Relaxed structures: P42/nmc ZrO2(001) on P63mc CdSe(10-10)

7 cells of ZrO2(001) on 3 of CdSe(10-10), with [120] along [1-21-3]; the film is strained by +3.0% and −1.8% in the plane and +0.1% along its normal. The learned potential PET-MAD placed the film on the substrate, for up to three pairs of terminations. DFT then relaxed up to 6 Å on each side of the interface, with the rest of the substrate held and the rest of the film rigid, and the same atoms of each slab alone.

The interface (36 Cd, 98 O, 36 Se and 49 Zr atoms), relaxed in r2SCAN+rVV10:
219
Lattice="4.3285 7.0487 0 -8.6569 7.0487 0 0 0 53.76" pbc="T T F"
Se -2.165 4.154 6.999
Se 2.163 4.154 6.999
Se -2.165 11.203 6.999
Cd -6.49 6.535 7.836
Cd -2.161 6.535 7.836
Cd 2.167 6.535 7.836
Cd -4.328 3.524 8.347
Cd 0 3.524 8.347
Cd -4.328 10.572 8.347
Se 0.001 0.805 8.467
Se -4.327 7.853 8.467
Se 0.001 7.853 8.467
Se -4.329 4.354 10.901
Se -0.001 4.354 10.901
Se -4.329 11.402 10.901
Cd -4.328 7.003 10.986
Cd 0.001 7.003 10.986
Cd -4.328 14.052 10.986
Cd -2.164 3.523 12.179
Cd 2.164 3.523 12.179
Se -6.493 7.919 12.179
Se -2.164 7.919 12.179
Se 2.164 7.919 12.179
Cd -2.164 10.571 12.179
Se -2.164 4.394 14.678
Se 2.164 4.394 14.678
Cd -6.493 7.047 14.678
Cd -2.164 7.047 14.678
Cd 2.164 7.047 14.678
Se -2.164 11.443 14.678
Se 0 0.87 15.927
Cd 0 3.523 15.927
Se -4.329 7.919 15.927
Se 0 7.919 15.927
Cd -4.329 10.571 15.927
Cd 0 10.571 15.927
Se -4.329 4.394 18.426
Se 0 4.394 18.426
Cd -4.329 7.047 18.426
Cd 0 7.047 18.426
Cd 4.328 7.047 18.426
Se -4.329 11.443 18.426
Cd -2.164 3.523 19.676
Cd 2.164 3.523 19.676
Se -6.493 7.919 19.676
Se -2.164 7.919 19.676
Se 2.164 7.919 19.676
Cd -2.164 10.571 19.676
Se -2.164 4.394 22.175
Se 2.164 4.394 22.175
Cd -6.493 7.047 22.175
Cd -2.164 7.047 22.175
Cd 2.164 7.047 22.175
Se -2.164 11.443 22.175
Se -0.005 7.957 23.326
Cd -4.327 3.538 23.367
Cd 0.004 3.459 23.382
Se -0.012 0.813 23.479
Se -4.333 7.932 23.458
Cd -4.327 10.604 23.46
Se -4.494 4.385 25.849
Se 0.186 4.454 25.833
Cd 0.145 7.104 25.796
Cd -4.481 7.039 25.96
Se -4.136 11.43 25.977
Cd -0.133 0.11 26.054
Cd -2.148 3.787 26.782
Cd -2.062 9.921 26.848
Cd -6.355 10.357 26.822
Se -2.094 7.334 27.153
Se 2.022 8.242 27.16
Se -6.576 7.835 27.305
O -2.245 4.464 29.007
O -1.032 9.728 29.01
O 0.642 6.358 29.107
O -5.975 10.676 29.074
O -2.938 12.451 29.078
O -0.19 1.643 29.187
O -4.192 7.576 29.193
Zr -0.094 8.062 29.857
Zr -3.102 6.085 29.962
Zr -8.021 7.041 29.979
Zr -1.298 2.98 30.095
Zr 1.745 5.085 30.132
Zr -5.08 9.09 30.084
Zr -1.926 11.135 30.143
O -4.674 5.144 30.916
O 3.336 6.146 30.884
O -1.625 7.15 30.879
O 1.413 9.025 30.854
O -3.516 10.109 30.949
O 0.214 4.046 31.009
O -6.596 8.085 31.014
O -2.258 4.573 31.652
O 0.835 6.535 31.702
O -4.126 7.649 31.746
O -1.037 9.669 31.68
O -5.984 10.618 31.708
O -2.859 12.622 31.695
O -0.477 1.62 31.761
Zr 1.146 2.571 32.636
Zr -3.778 3.605 32.596
Zr -0.687 5.571 32.62
Zr -5.618 6.628 32.625
Zr 2.378 7.598 32.614
Zr -2.526 8.633 32.6
Zr -4.386 11.629 32.613
O -0.016 3.929 33.65
O -4.943 4.941 33.605
O 3.098 5.937 33.594
O -1.845 6.958 33.587
O -6.819 7.952 33.64
O 1.231 8.987 33.587
O -3.707 9.975 33.617
O -2.598 4.328 34.334
O 0.497 6.338 34.343
O -1.368 9.35 34.345
O -6.32 10.357 34.346
O -3.226 12.367 34.344
O -0.776 1.28 34.359
O -4.464 7.333 34.357
Zr -1.924 2.65 35.352
Zr 1.168 4.664 35.352
Zr -3.779 5.671 35.352
Zr -0.687 7.685 35.352
Zr -5.634 8.692 35.352
Zr -2.542 10.706 35.352
Zr -4.397 13.727 35.352
O -0.377 3.656 36.362
O -5.323 4.663 36.362
O 2.715 5.67 36.362
O -2.232 6.677 36.362
O -7.179 7.684 36.362
O 0.86 8.691 36.362
O -4.087 9.698 36.362
O -0.997 1.138 36.916
O -2.852 4.159 36.916
O 0.24 6.173 36.916
O -4.707 7.18 36.916
O -1.615 9.194 36.916
O -6.562 10.201 36.916
O -3.47 12.215 36.916
Zr 0.549 2.145 37.925
Zr -1.307 5.166 37.925
Zr -6.253 6.173 37.925
Zr 1.785 7.18 37.925
Zr -3.162 8.187 37.925
Zr -0.07 10.2 37.925
Zr -5.017 11.207 37.925
O -0.377 3.656 38.981
O -5.324 4.663 38.981
O 2.715 5.67 38.981
O -2.232 6.677 38.981
O -7.179 7.684 38.981
O 0.859 8.691 38.981
O -4.087 9.698 38.981
O -0.998 1.138 39.503
O -2.853 4.159 39.503
O 0.239 6.173 39.503
O -4.708 7.18 39.503
O -1.616 9.194 39.503
O -6.563 10.2 39.503
O -3.471 12.214 39.503
Zr -1.924 2.65 40.558
Zr 1.168 4.664 40.558
Zr -3.779 5.671 40.558
Zr -0.687 7.685 40.558
Zr -5.634 8.692 40.558
Zr -2.542 10.706 40.558
Zr -4.397 13.727 40.558
O -0.376 3.655 41.531
O -5.323 4.662 41.531
O 2.716 5.669 41.531
O -2.231 6.676 41.531
O -7.178 7.683 41.531
O 0.861 8.69 41.531
O -4.086 9.696 41.531
O -0.993 1.139 42.169
O -2.848 4.16 42.169
O 0.244 6.174 42.169
O -4.703 7.181 42.169
O -1.611 9.195 42.169
O -6.558 10.202 42.169
O -3.466 12.216 42.169
Zr 0.548 2.148 43.137
Zr -1.307 5.169 43.137
Zr -6.253 6.176 43.137
Zr 1.785 7.183 43.137
Zr -3.162 8.19 43.137
Zr -0.07 10.204 43.137
Zr -5.017 11.211 43.137
O -0.349 3.677 44.126
O -5.296 4.684 44.126
O 2.743 5.691 44.126
O -2.204 6.698 44.126
O -7.151 7.705 44.126
O 0.887 8.712 44.126
O -4.059 9.719 44.126
O -0.961 1.168 44.873
O -2.816 4.189 44.873
O 0.276 6.203 44.873
O -4.671 7.21 44.873
O -1.579 9.224 44.873
O -6.526 10.231 44.873
O -3.434 12.245 44.873
Zr -1.89 2.678 45.828
Zr 1.201 4.692 45.828
Zr -3.745 5.699 45.828
Zr -0.654 7.713 45.828
Zr -5.6 8.72 45.828
Zr -2.509 10.734 45.828
Zr -4.364 13.755 45.828
O -0.346 3.689 46.732
O -5.293 4.696 46.732
O 2.746 5.703 46.732
O -2.201 6.71 46.732
O -7.148 7.717 46.732
O 0.891 8.724 46.732
O -4.056 9.731 46.732

The strained slab of P42/nmc ZrO2(001) alone (98 O and 49 Zr atoms), relaxed in r2SCAN+rVV10:
147
Lattice="4.3285 7.0487 0 -8.6569 7.0487 0 0 0 30.72" pbc="T T F"
O -0.372 1.59 6.532
O -2.227 4.611 6.533
O 0.864 6.626 6.532
O -4.082 7.632 6.533
O -0.991 9.646 6.532
O -5.938 10.653 6.533
O -2.845 12.667 6.532
Zr -1.302 3.097 7.492
Zr 1.788 5.113 7.492
Zr -3.158 6.118 7.492
Zr -8.104 7.125 7.492
Zr -0.067 8.133 7.492
Zr -5.013 9.14 7.492
Zr -1.921 11.153 7.492
O 0.24 4.107 8.375
O -4.707 5.114 8.375
O 3.331 6.121 8.375
O -1.615 7.128 8.375
O -6.562 8.135 8.375
O 1.476 9.142 8.374
O -3.47 10.149 8.375
O -0.394 1.581 9.158
O -2.249 4.601 9.158
O 0.843 6.615 9.158
O -4.104 7.622 9.158
O -1.012 9.635 9.157
O -5.958 10.642 9.158
O -2.868 12.657 9.157
Zr 1.186 2.598 10.061
Zr -3.761 3.604 10.061
Zr -0.669 5.618 10.061
Zr -5.616 6.625 10.061
Zr 2.422 7.632 10.061
Zr -2.524 8.639 10.061
Zr -4.38 11.66 10.061
O -0.028 3.926 11.044
O -4.975 4.933 11.044
O 3.063 5.94 11.044
O -1.883 6.947 11.044
O -6.831 7.954 11.044
O 1.208 8.961 11.044
O -3.738 9.968 11.044
O -0.809 1.266 11.833
O -2.665 4.287 11.833
O 0.427 6.301 11.833
O -4.52 7.308 11.833
O -1.428 9.322 11.833
O -6.374 10.329 11.833
O -3.283 12.343 11.833
Zr -2.035 2.588 12.828
Zr 1.057 4.602 12.828
Zr -3.89 5.609 12.828
Zr -0.798 7.623 12.828
Zr -5.745 8.63 12.828
Zr -2.653 10.643 12.828
Zr -4.508 13.664 12.828
O -0.488 3.594 13.838
O -5.434 4.601 13.838
O 2.604 5.607 13.838
O -2.343 6.614 13.838
O -7.29 7.621 13.838
O 0.749 8.628 13.838
O -4.198 9.635 13.838
O -1.108 1.076 14.392
O -2.963 4.096 14.392
O 0.129 6.11 14.392
O -4.818 7.117 14.392
O -1.726 9.131 14.392
O -6.673 10.138 14.392
O -3.581 12.152 14.392
Zr 0.438 2.082 15.401
Zr -1.418 5.103 15.401
Zr -6.364 6.11 15.401
Zr 1.674 7.117 15.401
Zr -3.273 8.124 15.401
Zr -0.181 10.138 15.401
Zr -5.128 11.145 15.401
O -0.488 3.594 16.457
O -5.435 4.601 16.457
O 2.603 5.608 16.457
O -2.343 6.615 16.457
O -7.29 7.622 16.457
O 0.748 8.629 16.457
O -4.199 9.636 16.457
O -1.109 1.075 16.979
O -2.964 4.096 16.979
O 0.128 6.11 16.979
O -4.819 7.117 16.979
O -1.727 9.131 16.979
O -6.674 10.138 16.979
O -3.582 12.152 16.979
Zr -2.035 2.588 18.034
Zr 1.057 4.602 18.034
Zr -3.89 5.609 18.034
Zr -0.798 7.623 18.034
Zr -5.745 8.63 18.034
Zr -2.653 10.643 18.034
Zr -4.508 13.664 18.034
O -0.487 3.592 19.007
O -5.434 4.599 19.007
O 2.605 5.606 19.007
O -2.342 6.613 19.007
O -7.289 7.62 19.007
O 0.75 8.627 19.007
O -4.197 9.634 19.007
O -1.104 1.077 19.645
O -2.959 4.097 19.645
O 0.133 6.111 19.645
O -4.814 7.118 19.645
O -1.722 9.132 19.645
O -6.669 10.139 19.645
O -3.577 12.153 19.645
Zr 0.437 2.086 20.613
Zr -1.418 5.107 20.613
Zr -6.365 6.114 20.613
Zr 1.674 7.121 20.613
Zr -3.273 8.128 20.613
Zr -0.181 10.142 20.613
Zr -5.128 11.149 20.613
O -0.46 3.614 21.602
O -5.407 4.621 21.602
O 2.631 5.628 21.602
O -2.315 6.635 21.602
O -7.262 7.642 21.602
O 0.776 8.649 21.602
O -4.17 9.656 21.602
O -1.072 1.106 22.349
O -2.927 4.127 22.349
O 0.165 6.14 22.349
O -4.782 7.147 22.349
O -1.69 9.161 22.349
O -6.637 10.168 22.349
O -3.545 12.182 22.349
Zr -2.001 2.616 23.304
Zr 1.09 4.63 23.304
Zr -3.856 5.637 23.304
Zr -0.765 7.651 23.304
Zr -5.712 8.658 23.304
Zr -2.62 10.671 23.304
Zr -4.475 13.692 23.304
O -0.457 3.627 24.208
O -5.404 4.634 24.208
O 2.635 5.641 24.208
O -2.312 6.648 24.208
O -7.259 7.655 24.208
O 0.78 8.662 24.208
O -4.167 9.668 24.208
